Relaxed structures: ZrGe2 on InGaP2(001)

The contact is strained to fit the semiconductor's face, in one or more orientations, and the learned potential PET-MAD chose the terminations. DFT then relaxed each cell, with the semiconductor's middle held.

A periodic cell with two interfaces (Ga20Ge31In16P41Zr22), relaxed in r2SCAN:
130
Lattice="8.0041 0 0 0 8.0041 0 1.1686 3.3813 41.2426" pbc="T T T"
Ga 0 0 0
Ga 4.002 0 0
Ga 0 4.002 0
Ga 4.002 4.002 0
P 2.001 4.002 1.308
P 6.003 4.002 1.308
P 2.001 8.004 1.308
P 6.003 8.004 1.308
In 2.001 2.001 2.857
In 6.003 2.001 2.857
In 2.001 6.003 2.857
In 6.003 6.003 2.857
P 4.002 2.001 4.406
P 8.004 2.001 4.406
P 4.002 6.003 4.406
P 8.004 6.003 4.406
Ga 4.002 4.002 5.714
Ga 8.004 4.002 5.714
Ga 4.002 8.004 5.714
Ga 8.004 8.004 5.714
P 2.002 3.998 6.973
P 2.001 8.003 7
P 6.005 3.997 7.079
P 6.004 7.997 7.067
In 2.133 2.014 8.513
In 1.879 5.984 8.509
In 6.023 1.986 8.666
In 5.99 6.005 8.671
P 8.174 2.037 10.117
P 3.836 5.936 10.111
P 3.999 1.98 10.297
P 8.02 5.998 10.297
Zr 2.024 3.986 11.436
Ga 3.336 7.902 11.441
Ga 0.691 8.074 11.444
Ga 7.319 3.883 11.546
Ga 4.718 4.096 11.562
P 2.766 2.412 13.433
P 1.287 5.553 13.432
P 4.422 7.231 13.459
P 7.633 8.738 13.469
P 6.032 3.979 13.65
Zr 5.197 1.557 14.41
Zr 0.432 3.183 14.389
Zr 3.624 4.779 14.386
Zr 6.859 6.405 14.412
Zr 2.027 7.983 14.387
Ge 1.222 1.576 16.642
Ge 6.829 2.375 16.638
Ge 4.427 3.18 16.641
Ge 2.028 3.98 16.636
Ge 7.632 4.781 16.641
Ge 5.23 5.584 16.638
Ge 2.833 6.384 16.64
Ge 8.441 7.182 16.643
Ge 6.029 7.982 16.64
Ge 3.618 8.783 16.641
Zr 2.825 2.379 18.871
Zr 6.03 3.979 18.865
Zr 1.23 5.579 18.87
Zr 4.43 7.183 18.875
Zr 7.63 8.781 18.877
Ge 8.43 3.18 19.777
Ge 3.631 4.78 19.779
Ge 6.831 6.378 19.778
Ge 2.028 7.981 19.779
Ge 5.228 9.583 19.779
Ge 6.831 2.379 21.478
Ge 2.029 3.979 21.482
Ge 5.228 5.58 21.482
Ge 8.432 7.182 21.482
Ge 3.629 8.776 21.482
Zr 4.43 3.177 22.379
Zr 7.632 4.781 22.386
Zr 2.825 6.376 22.403
Zr 6.031 7.981 22.382
Zr 1.229 9.582 22.385
Ge 2.831 2.374 24.605
Ge 8.429 3.181 24.61
Ge 6.028 3.984 24.605
Ge 3.627 4.773 24.635
Ge 1.228 5.581 24.64
Ge 6.827 6.386 24.612
Ge 4.427 7.173 24.627
Ge 2.025 7.978 24.635
Ge 7.627 8.787 24.614
Ge 5.23 9.581 24.61
Zr 6.797 2.396 26.847
Zr 1.999 3.934 26.87
Zr 5.257 5.565 26.868
Zr 8.396 7.173 26.879
Zr 3.672 8.778 26.853
P 4.468 3.176 27.75
P 1.222 9.576 27.653
P 7.644 4.825 27.812
P 5.984 7.971 27.821
Ge 2.829 6.314 27.897
Ga 1.053 8.144 29.632
Ga 1.324 2.854 29.666
Ga 5.107 4.157 29.797
Ga 5.235 6.806 29.784
Zr 1.109 5.496 29.889
P 7.182 3.436 30.936
P 3.149 7.434 30.92
P 3.162 3.528 31.126
P 7.211 7.254 31.136
In 3.191 9.411 32.609
In 7.174 9.399 32.564
In 7.161 5.292 32.739
In 3.124 5.526 32.695
P 5.134 5.388 34.228
P 1.167 9.394 34.17
P 5.19 9.389 34.184
P 1.157 5.386 34.263
Ga 1.169 3.381 35.529
Ga 5.171 3.381 35.529
Ga 1.169 7.383 35.529
Ga 5.171 7.383 35.529
P 3.17 3.381 36.837
P 7.172 3.381 36.837
P 3.17 7.383 36.837
P 7.172 7.383 36.837
In 3.17 5.382 38.386
In 7.172 5.382 38.386
In 3.17 9.384 38.386
In 7.172 9.384 38.386
P 1.169 5.382 39.935
P 5.171 5.382 39.935
P 1.169 9.384 39.935
P 5.171 9.384 39.935

A periodic cell with two interfaces (Ga20Ge40In16P40Zr24), relaxed in r2SCAN:
140
Lattice="8.0041 0 0 0 8.0041 0 2.0047 -4.0125 46.7499" pbc="T T T"
Ga 0 0 0
Ga 4.002 0 0
Ga 0 4.002 0
Ga 4.002 4.002 0
P 2.001 0 1.308
P 6.003 0 1.308
P 2.001 4.002 1.308
P 6.003 4.002 1.308
In 2.001 2.001 2.857
In 6.003 2.001 2.857
In 2.001 6.003 2.857
In 6.003 6.003 2.857
P 4.002 2.001 4.406
P 8.004 2.001 4.406
P 4.002 6.003 4.406
P 8.004 6.003 4.406
Ga 4.002 0 5.714
Ga 8.004 0 5.714
Ga 4.002 4.002 5.714
Ga 8.004 4.002 5.714
P 2.001 -0.003 7.022
P 6.003 -0.003 7.022
P 2.001 3.999 7.022
P 6.003 3.999 7.022
In 2 1.998 8.571
In 6.002 1.998 8.571
In 2 6 8.571
In 6.002 6 8.571
P 4.001 1.994 10.117
P 8.003 1.994 10.117
P 4.001 5.996 10.117
P 8.003 5.996 10.117
Ga 4.001 -0.007 11.428
Ga 8.003 -0.007 11.428
Ga 4.001 3.995 11.428
Ga 8.003 3.995 11.428
P 2 -0.009 12.762
P 6.002 -0.009 12.762
P 2 3.993 12.762
P 6.002 3.993 12.762
Zr 1.999 1.992 14.583
Zr 6.001 1.991 14.583
Zr 1.999 5.993 14.583
Zr 6.001 5.993 14.583
Ge 4 -0.01 15.17
Ge 8.002 -0.01 15.17
Ge 4 3.992 15.17
Ge 8.002 3.992 15.17
Ge 1.999 -0.01 16.96
Ge 6.001 -0.01 16.96
Ge 1.999 3.992 16.96
Ge 6.001 3.992 16.96
Zr 3.999 1.991 17.646
Zr 8.002 1.991 17.646
Zr 3.999 5.993 17.646
Zr 8.002 5.993 17.646
Ge 4 -0.01 19.777
Ge 8.002 -0.01 19.777
Ge 2 1.991 19.772
Ge 6.002 1.991 19.772
Ge 4 3.992 19.777
Ge 8.002 3.992 19.777
Ge 2 5.993 19.772
Ge 6.002 5.993 19.772
Zr 1.999 -0.009 21.931
Zr 6.001 -0.009 21.931
Zr 1.999 3.993 21.931
Zr 6.001 3.993 21.931
Ge 4.001 1.992 22.52
Ge 8.003 1.992 22.52
Ge 4.001 5.994 22.52
Ge 8.003 5.994 22.52
Ge 2 -2.01 24.312
Ge 6.002 -2.01 24.312
Ge 2 1.992 24.312
Ge 6.002 1.992 24.312
Zr 4.002 -0.009 24.924
Zr 8.005 -0.009 24.924
Zr 4.003 3.993 24.924
Zr 8.005 3.993 24.924
Ge 4.001 -2.01 27.058
Ge 8.003 -2.01 27.058
Ge 2.003 -0.008 27.06
Ge 6.005 -0.008 27.06
Ge 4.001 1.992 27.058
Ge 8.003 1.992 27.058
Ge 2.003 3.994 27.06
Ge 6.005 3.994 27.06
Zr 1.999 -2.009 29.241
Zr 6.001 -2.009 29.241
Zr 1.999 1.993 29.241
Zr 6.002 1.993 29.241
Ge 4.001 -0.008 29.771
Ge 8.003 -0.007 29.771
Ge 4.001 3.995 29.771
Ge 8.003 3.995 29.771
Ge 2.002 -0.009 31.595
Ge 6.004 -0.009 31.596
Ge 2.002 3.993 31.595
Ge 6.004 3.993 31.595
Zr 4.004 -2.01 32.164
Zr 8.006 -2.01 32.164
Zr 4.004 1.992 32.164
Zr 8.006 1.992 32.164
P 2.004 -2.009 33.962
P 6.006 -2.01 33.962
P 2.004 1.992 33.962
P 6.006 1.993 33.962
Ga 2.004 -0.008 35.303
Ga 6.006 -0.008 35.302
Ga 2.004 3.994 35.302
Ga 6.006 3.994 35.302
P 4.005 -0.008 36.616
P 8.007 -0.008 36.616
P 4.005 3.994 36.616
P 8.007 3.994 36.616
In 4.005 -2.009 38.173
In 8.007 -2.009 38.173
In 4.005 1.993 38.173
In 8.007 1.993 38.173
P 2.004 -2.011 39.723
P 6.006 -2.011 39.723
P 2.004 1.991 39.723
P 6.006 1.991 39.723
Ga 2.005 -0.01 41.036
Ga 6.007 -0.01 41.036
Ga 2.005 3.992 41.036
Ga 6.007 3.992 41.036
P 4.006 -0.01 42.344
P 8.008 -0.01 42.344
P 4.006 3.992 42.344
P 8.008 3.992 42.344
In 4.006 -2.011 43.893
In 8.008 -2.011 43.893
In 4.006 1.991 43.893
In 8.008 1.991 43.893
P 2.005 -2.011 45.442
P 6.007 -2.011 45.442
P 2.005 1.991 45.442
P 6.007 1.991 45.442

A periodic cell with two interfaces (Ga20Ge24In16P40Zr17), relaxed in r2SCAN:
117
Lattice="8.0041 0 0 0 8.0041 0 4.0072 0.3659 39.324" pbc="T T T"
Ga 0 0 0
Ga 4.002 0 0
Ga 0 4.002 0
Ga 4.002 4.002 0
P 2.001 4.002 1.308
P 6.003 4.002 1.308
P 2.001 8.004 1.308
P 6.003 8.004 1.308
In 2.001 2.001 2.857
In 6.003 2.001 2.857
In 2.001 6.003 2.857
In 6.003 6.003 2.857
P 4.002 2.001 4.406
P 8.004 2.001 4.406
P 4.002 6.003 4.406
P 8.004 6.003 4.406
Ga 4.002 4.002 5.714
Ga 8.004 4.002 5.714
Ga 4.002 8.004 5.714
Ga 8.004 8.004 5.714
P 2.001 3.97 7.038
P 6.003 3.97 7.037
P 2.001 8.017 7.002
P 6.003 8.017 7.002
In 2 6.013 8.528
In 6.002 6.013 8.528
In 2.001 1.963 8.622
In 6.003 1.965 8.621
P 4.002 6.051 10.058
P 8.003 6.051 10.058
P 4.002 1.915 10.19
P 8.003 1.915 10.19
Ga 4 4.02 11.284
Ga 8.005 4.02 11.284
Ga 4.002 7.934 11.591
Ga 8.006 7.934 11.591
P 2.001 4.085 12.658
P 6.003 4.083 12.654
P 2 7.898 13.099
P 6.002 7.892 13.107
Zr 4.005 5.77 13.904
Zr 8.002 5.77 13.904
Zr 2.001 2.34 14.646
Zr 6.003 2.35 14.648
Ge 4.005 0.325 15.138
Ge 8.004 0.325 15.138
Ge 6.003 5.447 15.863
Ge 2.001 5.474 15.855
Ge 4 3.641 16.096
Ge 8.005 3.641 16.096
Ge 2.001 0.654 16.879
Ge 6.003 0.657 16.884
Zr 4.002 6.555 17.469
Zr 8.007 6.555 17.469
Zr 2.002 3.336 18.133
Zr 6.004 3.326 18.145
Ge 4.002 1.182 18.71
Ge 8.006 1.182 18.709
Ge 6.004 6.245 19.45
Ge 2.002 6.228 19.458
Ge 4.005 4.482 19.754
Ge 8.001 4.482 19.754
Ge 6.003 1.609 20.477
Ge 10.005 1.61 20.457
Zr 3.986 7.485 21.013
Zr 8.023 7.485 21.013
Zr 6.004 4.22 21.724
Zr 10.005 4.201 21.744
Ge 3.998 2.08 22.356
Ge 8.008 2.079 22.355
Ge 6.004 7.323 23.05
Ge 10.006 7.293 23.106
Ge 4.004 5.528 23.219
Ge 8.003 5.528 23.218
Ge 6.003 2.488 23.996
Ge 10.004 2.454 24.145
Zr 4.076 0.415 24.724
Zr 7.933 0.416 24.724
Zr 6.004 5.199 25.17
Zr 10.006 5.185 25.186
P 3.927 3.424 25.873
P 8.083 3.424 25.873
P 3.991 6.386 26.561
P 8.017 6.386 26.562
Zr 6.006 2.332 26.808
Ga 4.008 0.42 27.712
Ga 8.008 0.422 27.71
Ga 3.902 4.524 27.978
Ga 8.116 4.524 27.977
P 6.008 0.406 29.13
P 10.01 0.451 29.072
P 6.009 4.292 29.188
P 10.011 4.399 29.365
In 6.007 6.382 30.704
In 10.01 6.513 30.732
In 6.007 2.315 30.802
In 10.009 2.319 30.768
P 3.997 2.359 32.319
P 8.018 2.359 32.319
P 4.01 6.385 32.282
P 8.004 6.385 32.282
Ga 4.007 0.366 33.61
Ga 8.009 0.366 33.61
Ga 4.007 4.368 33.61
Ga 8.009 4.368 33.61
P 6.008 0.366 34.918
P 10.01 0.366 34.918
P 6.008 4.368 34.918
P 10.01 4.368 34.918
In 6.008 2.367 36.467
In 10.01 2.367 36.467
In 6.008 6.369 36.467
In 10.01 6.369 36.467
P 4.007 2.367 38.016
P 8.009 2.367 38.016
P 4.007 6.369 38.016
P 8.009 6.369 38.016
